Relaxed structures from a DFT study of an adlayer of C6H6 on Si-terminated TiSi(210) (axes b < c < a)

They can include metastable forms and reference structures, such as a clean host or a free molecule. Learned potentials proposed many of the starting structures, and made any amorphous part.

A slab (C36H36Si64Ti64), relaxed in rev-vdW-DF2 with the first 72 atoms held:
200
Lattice="13.9654 0 0 -0.3216 13.9617 0 0 0 27.5" pbc="T T F"
Si 6.966 1.031 6
Si 13.211 1.752 6
Si 3.394 4.522 6
Si 9.639 5.242 6
Si -0.178 8.012 6
Si 6.067 8.733 6
Si 10.216 11.503 6
Si 2.496 12.223 6
Ti 4.547 0.161 6.142
Ti 8.825 2.804 6.142
Ti 0.975 3.652 6.142
Ti 5.253 6.295 6.142
Ti 11.369 7.142 6.142
Ti 1.682 9.785 6.142
Ti 7.797 10.633 6.142
Ti 12.075 13.275 6.142
Ti 1.365 0.478 6.636
Ti 5.644 3.121 6.636
Ti 11.759 3.969 6.636
Ti 2.072 6.612 6.636
Ti 8.187 7.459 6.636
Ti 12.466 10.102 6.636
Ti 4.616 10.95 6.636
Ti 8.894 13.593 6.636
Si 10.945 1.531 6.778
Si 3.225 2.251 6.778
Si 7.373 5.021 6.778
Si 13.618 5.742 6.778
Si 3.802 8.511 6.778
Si 10.047 9.232 6.778
Si 0.23 12.002 6.778
Si 6.475 12.723 6.778
Si 1.505 2.589 8.426
Si 7.75 3.309 8.426
Si 11.899 6.079 8.426
Si 4.179 6.8 8.426
Si 8.327 9.57 8.426
Si 0.607 10.29 8.426
Si 4.755 13.06 8.426
Si 11.001 13.781 8.426
Ti 6.936 0.871 8.568
Ti 13.052 1.719 8.568
Ti 3.365 4.362 8.568
Ti 9.48 5.209 8.568
Ti 13.758 7.852 8.568
Ti 5.908 8.7 8.568
Ti 10.186 11.343 8.568
Ti 2.336 12.19 8.568
Ti 3.755 1.188 9.062
Ti 9.87 2.036 9.062
Ti 0.183 4.679 9.062
Ti 6.298 5.526 9.062
Ti 10.577 8.169 9.062
Ti 2.727 9.017 9.062
Ti 7.005 11.66 9.062
Ti 13.12 12.507 9.062
Si 1.336 0.318 9.204
Si 5.484 3.088 9.204
Si 11.73 3.809 9.204
Si 1.913 6.579 9.204
Si 8.158 7.299 9.204
Si 12.306 10.069 9.204
Si 4.586 10.79 9.204
Si 8.735 13.559 9.204
Si 13.582 0.656 10.852
Si 5.862 1.377 10.852
Si 10.01 4.146 10.852
Si 2.29 4.867 10.852
Si 6.438 7.637 10.852
Si 12.683 8.357 10.852
Si 2.866 11.127 10.852
Si 9.112 11.848 10.852
Ti 1.476 2.423 11.041
Ti 7.584 3.277 11.046
Ti 11.87 5.91 11.033
Ti 4.009 6.769 11.034
Ti 8.298 9.403 11.041
Ti 0.441 10.258 11.046
Ti 4.727 12.891 11.033
Ti 10.831 13.75 11.034
Ti 7.982 0.11 11.501
Ti 12.264 2.747 11.494
Ti 4.404 3.593 11.506
Ti 8.688 6.231 11.511
Ti 0.838 7.091 11.501
Ti 5.121 9.728 11.494
Ti 11.226 10.573 11.506
Ti 1.544 13.212 11.511
Si 3.63 1.116 11.622
Si 0.051 4.62 11.648
Si 6.233 5.397 11.634
Si 10.452 8.097 11.622
Si 6.873 11.601 11.648
Si 13.055 12.378 11.634
Si 9.813 1.904 11.654
Si 2.67 8.885 11.654
Ti 5.733 1.369 13.348
Ti 9.994 4.026 13.347
Ti 2.16 4.854 13.347
Ti 12.554 8.35 13.348
Ti 2.85 11.007 13.347
Ti 8.982 11.835 13.346
Ti 13.572 0.532 13.353
Ti 6.429 7.513 13.353
Si 8.184 2.204 13.517
Si 0.384 3 13.514
Si 4.609 5.685 13.49
Si 10.779 6.489 13.506
Si 1.041 9.185 13.517
Si 7.205 9.981 13.514
Si 11.431 12.665 13.49
Si 3.635 13.47 13.506
Ti 2.528 1.722 13.761
Ti 6.86 4.321 13.805
Ti 9.35 8.703 13.76
Ti 13.681 11.302 13.805
Ti 10.435 0.822 13.876
Ti 12.928 5.215 13.863
Ti 3.291 7.803 13.875
Ti 5.784 12.197 13.863
Si 12.077 2.719 14.126
Si 0.808 6.914 14.147
Si 4.933 9.7 14.126
Si 7.63 13.894 14.148
Si 4.368 3.412 14.171
Si 8.511 6.223 14.184
Si 11.19 10.393 14.171
Si 1.368 13.204 14.184
H 7.284 3.385 15.994
H 3.101 6.54 15.983
H 0.126 10.359 15.996
H 9.927 13.515 15.982
H 11.742 4.89 16.061
H 4.58 11.884 16.064
H 6.656 10.571 16.447
H 13.825 3.589 16.45
H 5.529 6.343 16.525
H 12.355 13.322 16.524
C 10.752 0.349 16.556
C 12.572 5.338 16.631
C 3.606 7.334 16.557
C 5.413 12.327 16.632
H 8.957 1.536 16.755
H 1.813 8.524 16.757
C 12.102 0.209 16.902
C 7.018 3.902 16.934
C 13.729 4.59 16.872
C 4.956 7.192 16.904
C -0.135 10.878 16.936
C 6.568 11.573 16.869
H 4.706 0.234 16.977
C 10.011 1.44 17.024
H 8.877 4.992 17.029
H 11.531 7.202 16.972
C 2.867 8.426 17.027
H 1.728 11.961 17.027
H 5.086 2.956 17.067
H 11.895 9.939 17.073
C 12.428 6.615 17.189
C 5.278 13.604 17.191
C 7.938 4.76 17.539
C 0.79 11.733 17.539
C 5.804 3.615 17.561
C 12.616 10.596 17.565
C 12.701 1.15 17.738
C 0.776 5.115 17.681
C 5.556 8.13 17.742
C 7.586 12.093 17.674
H 8.496 11.512 17.846
C 10.616 2.378 17.865
H 1.689 4.54 17.857
C 3.473 9.361 17.87
C 6.603 0.144 18.018
H 13.753 1.041 18.01
C 13.425 7.123 18.019
H 6.608 8.019 18.014
C 11.954 2.225 18.227
H 10.038 3.221 18.246
C 4.81 9.205 18.233
C 0.614 6.37 18.266
H 2.895 10.204 18.253
C 7.433 13.347 18.26
H 6.5 1.133 18.468
H 13.317 8.112 18.468
C 5.512 4.184 18.801
C 7.646 5.324 18.782
C 12.329 11.167 18.806
C 0.502 12.299 18.782
H 12.423 2.957 18.887
H 1.398 6.776 18.908
H 5.28 9.936 18.894
H 8.221 13.749 18.9
H 4.559 3.968 19.29
H 8.366 5.994 19.258
H 11.377 10.954 19.297
H 1.224 12.967 19.256
C 6.434 5.035 19.413
C 13.256 12.015 19.416
H 6.203 5.485 20.381
H 13.027 12.466 20.383

A slab (C36H36Si64Ti64), relaxed in rev-vdW-DF2 with the first 72 atoms held:
200
Lattice="13.9654 0 0 -0.3216 13.9617 0 0 0 27.5" pbc="T T F"
Si 6.966 1.031 6
Si 13.211 1.752 6
Si 3.394 4.522 6
Si 9.639 5.242 6
Si -0.178 8.012 6
Si 6.067 8.733 6
Si 10.216 11.503 6
Si 2.496 12.223 6
Ti 4.547 0.161 6.142
Ti 8.825 2.804 6.142
Ti 0.975 3.652 6.142
Ti 5.253 6.295 6.142
Ti 11.369 7.142 6.142
Ti 1.682 9.785 6.142
Ti 7.797 10.633 6.142
Ti 12.075 13.275 6.142
Ti 1.365 0.478 6.636
Ti 5.644 3.121 6.636
Ti 11.759 3.969 6.636
Ti 2.072 6.612 6.636
Ti 8.187 7.459 6.636
Ti 12.466 10.102 6.636
Ti 4.616 10.95 6.636
Ti 8.894 13.593 6.636
Si 10.945 1.531 6.778
Si 3.225 2.251 6.778
Si 7.373 5.021 6.778
Si 13.618 5.742 6.778
Si 3.802 8.511 6.778
Si 10.047 9.232 6.778
Si 0.23 12.002 6.778
Si 6.475 12.723 6.778
Si 1.505 2.589 8.426
Si 7.75 3.309 8.426
Si 11.899 6.079 8.426
Si 4.179 6.8 8.426
Si 8.327 9.57 8.426
Si 0.607 10.29 8.426
Si 4.755 13.06 8.426
Si 11.001 13.781 8.426
Ti 6.936 0.871 8.568
Ti 13.052 1.719 8.568
Ti 3.365 4.362 8.568
Ti 9.48 5.209 8.568
Ti 13.758 7.852 8.568
Ti 5.908 8.7 8.568
Ti 10.186 11.343 8.568
Ti 2.336 12.19 8.568
Ti 3.755 1.188 9.062
Ti 9.87 2.036 9.062
Ti 0.183 4.679 9.062
Ti 6.298 5.526 9.062
Ti 10.577 8.169 9.062
Ti 2.727 9.017 9.062
Ti 7.005 11.66 9.062
Ti 13.12 12.507 9.062
Si 1.336 0.318 9.204
Si 5.484 3.088 9.204
Si 11.73 3.809 9.204
Si 1.913 6.579 9.204
Si 8.158 7.299 9.204
Si 12.306 10.069 9.204
Si 4.586 10.79 9.204
Si 8.735 13.559 9.204
Si 13.582 0.656 10.852
Si 5.862 1.377 10.852
Si 10.01 4.146 10.852
Si 2.29 4.867 10.852
Si 6.438 7.637 10.852
Si 12.683 8.357 10.852
Si 2.866 11.127 10.852
Si 9.112 11.848 10.852
Ti 1.473 2.426 11.041
Ti 7.585 3.275 11.044
Ti 11.867 5.912 11.038
Ti 4.008 6.771 11.033
Ti 8.3 9.4 11.042
Ti 0.441 10.26 11.042
Ti 4.731 12.889 11.031
Ti 10.834 13.746 11.038
Ti 7.982 0.105 11.5
Ti 12.264 2.747 11.498
Ti 4.404 3.591 11.508
Ti 8.687 6.232 11.515
Ti 0.838 7.091 11.498
Ti 5.119 9.726 11.506
Ti 11.23 10.576 11.507
Ti 1.542 13.214 11.502
Si 3.627 1.12 11.613
Si 6.229 5.399 11.62
Si 10.448 8.102 11.642
Si 2.673 8.885 11.649
Si 6.876 11.594 11.637
Si 13.059 12.377 11.645
Si 9.812 1.901 11.655
Si 0.05 4.621 11.651
Ti 2.163 4.855 13.345
Ti 12.558 8.345 13.347
Ti 2.858 11.009 13.341
Ti 8.985 11.831 13.342
Ti 13.572 0.537 13.351
Ti 5.729 1.369 13.352
Ti 9.992 4.019 13.351
Ti 6.426 7.509 13.354
Si 8.184 2.192 13.527
Si 0.382 3.005 13.524
Si 4.611 5.683 13.484
Si 10.773 6.486 13.511
Si 1.048 9.183 13.495
Si 7.2 9.982 13.506
Si 11.435 12.667 13.503
Si 3.623 13.476 13.476
Ti 2.53 1.73 13.751
Ti 6.857 4.311 13.758
Ti 9.35 8.71 13.82
Ti 13.691 11.299 13.838
Ti 5.761 12.194 13.811
Ti 10.428 0.82 13.876
Ti 12.929 5.222 13.87
Ti 3.297 7.804 13.861
Si 12.077 2.716 14.134
Si 0.821 6.917 14.142
Si 7.611 13.871 14.145
Si 4.383 3.418 14.194
Si 8.501 6.193 14.189
Si 4.936 9.71 14.176
Si 11.208 10.393 14.163
Si 1.366 13.217 14.17
H 8.205 8.86 15.899
H 0.009 10.048 15.882
H 11.823 4.933 15.978
H 9.944 13.462 16.023
H 2.9 6.213 16.207
H 4.134 12.051 16.242
H 3.666 0.428 16.528
H 2.217 10.982 16.535
H 8.55 11.243 16.535
C 10.62 0.382 16.578
H 8.679 1.331 16.601
H 13.839 3.614 16.605
C 12.634 5.406 16.56
H 5.201 5.4 16.686
C 3.633 6.886 16.66
H 11.643 7.323 16.665
C 0.088 10.733 16.747
H 12.335 13.627 16.707
H 2.249 8.539 16.791
C 8.792 9.114 16.801
C 4.737 12.765 16.81
C 9.719 1.396 16.924
C 4.613 0.119 16.978
C 11.954 0.447 17.002
C 13.741 4.644 16.952
C 4.919 6.419 16.965
C 12.495 6.728 16.999
C 3.263 8.191 17.002
C 1.339 11.214 17.142
C 8.926 10.45 17.188
H 11.945 10.626 17.191
H 6.285 11.325 17.243
H 9.177 7.051 17.292
C 5.946 12.355 17.376
C 12.917 11.01 17.508
C 5.821 7.246 17.626
C 9.279 8.091 17.614
C 5.375 1.024 17.714
C 10.152 2.471 17.707
C 4.176 9.022 17.665
C 12.372 1.504 17.808
H 5.031 2.054 17.835
C 0.735 5.202 17.799
H 6.819 6.881 17.87
C 13.444 7.275 17.862
H 3.888 10.036 17.948
H 9.454 3.271 17.968
C 5.448 8.548 17.979
H 1.606 4.616 18.1
C 6.707 13.263 18.118
H 13.407 1.547 18.153
C 11.47 2.514 18.159
H 13.334 8.302 18.215
C 6.581 0.612 18.287
C 0.578 6.51 18.262
C 1.455 11.987 18.297
C 9.534 10.759 18.404
H 6.159 9.191 18.503
H 2.43 12.374 18.601
H 7.652 12.949 18.562
H 9.652 11.803 18.704
C 13.035 11.779 18.667
H 11.805 3.349 18.778
C 9.893 8.403 18.83
H 7.179 1.318 18.867
H 1.325 6.942 18.93
C 0.317 12.27 19.058
C 10.012 9.735 19.227
H 12.149 12.008 19.262
H 10.283 7.605 19.465
H 0.405 12.876 19.962
H 10.492 9.977 20.178

A slab (C36H36Si64Ti64), relaxed in rev-vdW-DF2 with the first 72 atoms held:
200
Lattice="13.9654 0 0 -0.3216 13.9617 0 0 0 27.5" pbc="T T F"
Si 6.966 1.031 6
Si 13.211 1.752 6
Si 3.394 4.522 6
Si 9.639 5.242 6
Si -0.178 8.012 6
Si 6.067 8.733 6
Si 10.216 11.503 6
Si 2.496 12.223 6
Ti 4.547 0.161 6.142
Ti 8.825 2.804 6.142
Ti 0.975 3.652 6.142
Ti 5.253 6.295 6.142
Ti 11.369 7.142 6.142
Ti 1.682 9.785 6.142
Ti 7.797 10.633 6.142
Ti 12.075 13.275 6.142
Ti 1.365 0.478 6.636
Ti 5.644 3.121 6.636
Ti 11.759 3.969 6.636
Ti 2.072 6.612 6.636
Ti 8.187 7.459 6.636
Ti 12.466 10.102 6.636
Ti 4.616 10.95 6.636
Ti 8.894 13.593 6.636
Si 10.945 1.531 6.778
Si 3.225 2.251 6.778
Si 7.373 5.021 6.778
Si 13.618 5.742 6.778
Si 3.802 8.511 6.778
Si 10.047 9.232 6.778
Si 0.23 12.002 6.778
Si 6.475 12.723 6.778
Si 1.505 2.589 8.426
Si 7.75 3.309 8.426
Si 11.899 6.079 8.426
Si 4.179 6.8 8.426
Si 8.327 9.57 8.426
Si 0.607 10.29 8.426
Si 4.755 13.06 8.426
Si 11.001 13.781 8.426
Ti 6.936 0.871 8.568
Ti 13.052 1.719 8.568
Ti 3.365 4.362 8.568
Ti 9.48 5.209 8.568
Ti 13.758 7.852 8.568
Ti 5.908 8.7 8.568
Ti 10.186 11.343 8.568
Ti 2.336 12.19 8.568
Ti 3.755 1.188 9.062
Ti 9.87 2.036 9.062
Ti 0.183 4.679 9.062
Ti 6.298 5.526 9.062
Ti 10.577 8.169 9.062
Ti 2.727 9.017 9.062
Ti 7.005 11.66 9.062
Ti 13.12 12.507 9.062
Si 1.336 0.318 9.204
Si 5.484 3.088 9.204
Si 11.73 3.809 9.204
Si 1.913 6.579 9.204
Si 8.158 7.299 9.204
Si 12.306 10.069 9.204
Si 4.586 10.79 9.204
Si 8.735 13.559 9.204
Si 13.582 0.656 10.852
Si 5.862 1.377 10.852
Si 10.01 4.146 10.852
Si 2.29 4.867 10.852
Si 6.438 7.637 10.852
Si 12.683 8.357 10.852
Si 2.866 11.127 10.852
Si 9.112 11.848 10.852
Ti 1.479 2.417 11.038
Ti 7.583 3.277 11.044
Ti 11.866 5.914 11.04
Ti 4.01 6.766 11.039
Ti 8.296 9.405 11.042
Ti 0.443 10.255 11.044
Ti 4.732 12.888 11.036
Ti 10.828 13.755 11.029
Ti 7.982 0.108 11.5
Ti 12.26 2.744 11.503
Ti 4.405 3.591 11.509
Ti 8.689 6.237 11.499
Ti 0.836 7.087 11.501
Ti 5.123 9.727 11.5
Ti 11.226 10.578 11.498
Ti 1.541 13.211 11.508
Si 3.631 1.112 11.622
Si 0.056 4.608 11.622
Si 6.234 5.395 11.642
Si 13.054 12.382 11.612
Si 9.811 1.906 11.652
Si 10.445 8.11 11.653
Si 2.67 8.883 11.658
Si 6.878 11.597 11.653
Ti 5.733 1.366 13.349
Ti 10 4.029 13.348
Ti 2.153 4.851 13.344
Ti 6.423 7.511 13.345
Ti 8.989 11.833 13.346
Ti 13.572 0.531 13.353
Ti 12.56 8.351 13.353
Ti 2.851 11.005 13.351
Si 8.189 2.201 13.513
Si 0.379 2.999 13.521
Si 4.606 5.683 13.5
Si 10.778 6.492 13.523
Si 1.045 9.177 13.535
Si 7.213 9.976 13.527
Si 11.436 12.668 13.461
Si 3.631 13.47 13.502
Ti 13.687 11.299 13.75
Ti 2.523 1.717 13.757
Ti 6.855 4.313 13.83
Ti 12.922 5.206 13.768
Ti 10.438 0.819 13.859
Ti 3.288 7.802 13.883
Ti 9.369 8.709 13.867
Ti 5.778 12.201 13.855
Si 8.5 6.207 14.137
Si 0.787 6.897 14.15
Si 4.935 9.705 14.134
Si 7.636 13.888 14.146
Si 12.074 2.732 14.162
Si 4.361 3.404 14.174
Si 11.233 10.415 14.162
Si 1.36 13.192 14.189
H 7.058 3.147 15.957
H 3.221 6.518 15.969
H 9.88 13.374 16.072
H 13.057 4.337 16.34
H 3.644 11.83 16.333
H 8.246 8.151 16.384
H 6.062 11.294 16.389
H 12.282 12.851 16.424
H 1.512 3.809 16.516
H 5.617 6.933 16.509
H 10.483 7.072 16.517
C 10.837 0.116 16.627
H 9.272 4.088 16.618
C 3.51 7.407 16.555
C 4.348 12.56 16.737
C 7.129 3.879 16.783
H 1.471 8.082 16.789
C 9.103 8.716 16.768
C 5.715 12.267 16.762
C 4.853 7.608 16.9
C 10.357 8.1 16.867
C 11.864 13.765 16.851
H 9.236 1.524 16.979
C 2.517 8.262 17.047
H 7.957 10.508 17.143
H 3.14 0.044 17.22
C 10.288 1.286 17.16
H 5.006 3.857 17.154
C 8.378 4.366 17.183
C 13.653 4.776 17.152
C 8.935 10.031 17.223
C 1.041 4.448 17.27
H 7.686 12.95 17.345
C 6.618 13.179 17.326
C 3.885 13.773 17.259
C 11.438 8.797 17.417
C 5.977 4.232 17.49
H 12.42 8.322 17.471
C 12.979 0.656 17.614
H 0.067 0.419 17.78
C 5.106 0.712 17.824
C 5.198 8.652 17.759
C 10.007 10.716 17.791
C 6.474 0.414 17.865
C 11.087 2.134 17.934
C 2.87 9.322 17.885
C 11.26 10.1 17.88
H 11.983 5.841 18.01
H 6.241 8.8 18.047
C 13.044 5.597 18.1
H 4.746 1.654 18.24
C 12.425 1.817 18.163
C 4.207 9.507 18.247
H 9.878 11.736 18.156
H 7.172 1.126 18.31
C 1.783 4.944 18.342
C 8.471 5.209 18.29
H 2.101 9.997 18.268
H 12.103 10.647 18.309
H 10.662 3.043 18.365
H 2.842 4.694 18.433
C 6.074 5.069 18.603
H 9.442 5.602 18.601
H 13.045 2.485 18.763
H 4.48 10.331 18.909
C 7.319 5.56 19
H 5.175 5.359 19.152
C 13.792 6.104 19.168
C 1.178 5.776 19.289
H 7.393 6.225 19.863
H 13.318 6.753 19.907
H 1.764 6.175 20.119

A slab (C36H36Si64Ti64), relaxed in rev-vdW-DF2 with the first 72 atoms held:
200
Lattice="13.9654 0 0 -0.3216 13.9617 0 0 0 27.5" pbc="T T F"
Si 6.966 1.031 6
Si 13.211 1.752 6
Si 3.394 4.522 6
Si 9.639 5.242 6
Si -0.178 8.012 6
Si 6.067 8.733 6
Si 10.216 11.503 6
Si 2.496 12.223 6
Ti 4.547 0.161 6.142
Ti 8.825 2.804 6.142
Ti 0.975 3.652 6.142
Ti 5.253 6.295 6.142
Ti 11.369 7.142 6.142
Ti 1.682 9.785 6.142
Ti 7.797 10.633 6.142
Ti 12.075 13.275 6.142
Ti 1.365 0.478 6.636
Ti 5.644 3.121 6.636
Ti 11.759 3.969 6.636
Ti 2.072 6.612 6.636
Ti 8.187 7.459 6.636
Ti 12.466 10.102 6.636
Ti 4.616 10.95 6.636
Ti 8.894 13.593 6.636
Si 10.945 1.531 6.778
Si 3.225 2.251 6.778
Si 7.373 5.021 6.778
Si 13.618 5.742 6.778
Si 3.802 8.511 6.778
Si 10.047 9.232 6.778
Si 0.23 12.002 6.778
Si 6.475 12.723 6.778
Si 1.505 2.589 8.426
Si 7.75 3.309 8.426
Si 11.899 6.079 8.426
Si 4.179 6.8 8.426
Si 8.327 9.57 8.426
Si 0.607 10.29 8.426
Si 4.755 13.06 8.426
Si 11.001 13.781 8.426
Ti 6.936 0.871 8.568
Ti 13.052 1.719 8.568
Ti 3.365 4.362 8.568
Ti 9.48 5.209 8.568
Ti 13.758 7.852 8.568
Ti 5.908 8.7 8.568
Ti 10.186 11.343 8.568
Ti 2.336 12.19 8.568
Ti 3.755 1.188 9.062
Ti 9.87 2.036 9.062
Ti 0.183 4.679 9.062
Ti 6.298 5.526 9.062
Ti 10.577 8.169 9.062
Ti 2.727 9.017 9.062
Ti 7.005 11.66 9.062
Ti 13.12 12.507 9.062
Si 1.336 0.318 9.204
Si 5.484 3.088 9.204
Si 11.73 3.809 9.204
Si 1.913 6.579 9.204
Si 8.158 7.299 9.204
Si 12.306 10.069 9.204
Si 4.586 10.79 9.204
Si 8.735 13.559 9.204
Si 13.582 0.656 10.852
Si 5.862 1.377 10.852
Si 10.01 4.146 10.852
Si 2.29 4.867 10.852
Si 6.438 7.637 10.852
Si 12.683 8.357 10.852
Si 2.866 11.127 10.852
Si 9.112 11.848 10.852
Ti 1.475 2.423 11.038
Ti 7.583 3.275 11.045
Ti 11.868 5.914 11.038
Ti 4.012 6.766 11.043
Ti 8.3 9.4 11.041
Ti 0.436 10.265 11.031
Ti 4.73 12.888 11.037
Ti 10.833 13.749 11.044
Ti 7.979 0.105 11.503
Ti 12.261 2.745 11.491
Ti 4.407 3.593 11.505
Ti 8.694 6.233 11.503
Ti 0.833 7.09 11.494
Ti 5.116 9.723 11.507
Ti 11.232 10.578 11.498
Ti 1.546 13.214 11.506
Si 3.63 1.117 11.617
Si 9.804 1.906 11.65
Si 10.45 8.105 11.643
Si 2.659 8.893 11.614
Si 6.876 11.592 11.638
Si 0.05 4.622 11.651
Si 6.235 5.393 11.652
Si 13.063 12.377 11.655
Ti 13.575 0.536 13.347
Ti 5.729 1.367 13.347
Ti 9.996 4.023 13.346
Ti 6.425 7.509 13.348
Ti 12.561 8.346 13.342
Ti 8.985 11.834 13.345
Ti 2.167 4.857 13.356
Ti 2.855 11.002 13.35
Si 8.177 2.205 13.534
Si 0.383 2.999 13.505
Si 4.615 5.684 13.543
Si 10.793 6.487 13.518
Si 1.039 9.184 13.478
Si 7.201 9.978 13.505
Si 11.437 12.673 13.514
Si 3.633 13.471 13.505
Ti 3.286 7.801 13.747
Ti 10.423 0.822 13.845
Ti 2.526 1.72 13.751
Ti 9.354 8.712 13.831
Ti 5.775 12.19 13.819
Ti 6.855 4.325 13.861
Ti 12.942 5.214 13.876
Ti 13.691 11.301 13.869
Si 12.071 2.71 14.117
Si 8.522 6.218 14.142
Si 0.84 6.923 14.145
Si 11.21 10.394 14.137
Si 7.618 13.878 14.149
Si 4.361 3.403 14.168
Si 4.928 9.674 14.166
Si 1.37 13.217 14.179
H 4.672 12.116 15.866
H 8.137 8.897 15.976
H 10.338 13.589 15.982
H 7.884 4.169 16.183
H 11.792 4.836 16.229
H 13.234 9.95 16.188
H 13.768 3.331 16.442
H 8.669 11.292 16.406
H 1.658 9.333 16.546
C 12.744 5.228 16.614
C -0.04 10.667 16.648
C 10.59 0.43 16.739
H 12.709 0.834 16.72
C 6.928 4.287 16.717
H 7.021 6.446 16.719
C 8.89 9.168 16.738
H 6.571 2.165 16.839
C 13.845 4.373 16.759
C 5.244 12.317 16.792
H 4.925 0.409 16.879
H 11.99 7.235 16.893
C 1.293 10.304 16.887
H 12.411 12.188 16.884
H 8.454 0.201 16.982
C 12.838 6.562 17.033
H 5.968 10.293 16.951
C 9.164 10.515 16.997
C 6.214 3.155 17.125
C 6.468 5.566 17.053
C 13.453 11.916 17.066
C 11.749 1.076 17.182
C 9.352 0.726 17.318
C 1.068 4.849 17.318
H 9.277 7.116 17.295
H 1.935 4.19 17.389
C 5.911 11.273 17.432
C 5.143 13.573 17.396
C 9.493 8.167 17.503
C 0.043 7.021 17.637
C 2.14 11.175 17.567
C 0.346 12.792 17.739
C 5.307 5.713 17.813
C 1.143 6.168 17.766
H 3.175 10.89 17.763
C 5.055 3.305 17.888
H 0.106 8.053 17.985
C 10.049 10.861 18.017
C 1.665 12.42 17.991
H 4.953 6.712 18.076
H -0.02 13.764 18.075
C 11.667 2.029 18.197
H 4.485 2.428 18.202
C 4.609 4.581 18.238
H 2.07 6.543 18.208
H 10.258 11.913 18.224
C 9.272 1.688 18.326
H 12.566 2.542 18.544
C 10.377 8.516 18.529
H 2.336 13.102 18.518
C 6.492 11.486 18.685
C 5.716 13.78 18.651
H 8.308 1.929 18.776
C 10.428 2.343 18.759
H 3.711 4.693 18.848
C 10.66 9.86 18.778
H 5.961 0.793 19.137
H 10.85 7.737 19.13
H 7.027 10.675 19.182
C 6.393 12.738 19.293
H 10.363 3.098 19.546
H 11.358 10.132 19.573
H 6.846 12.906 20.271
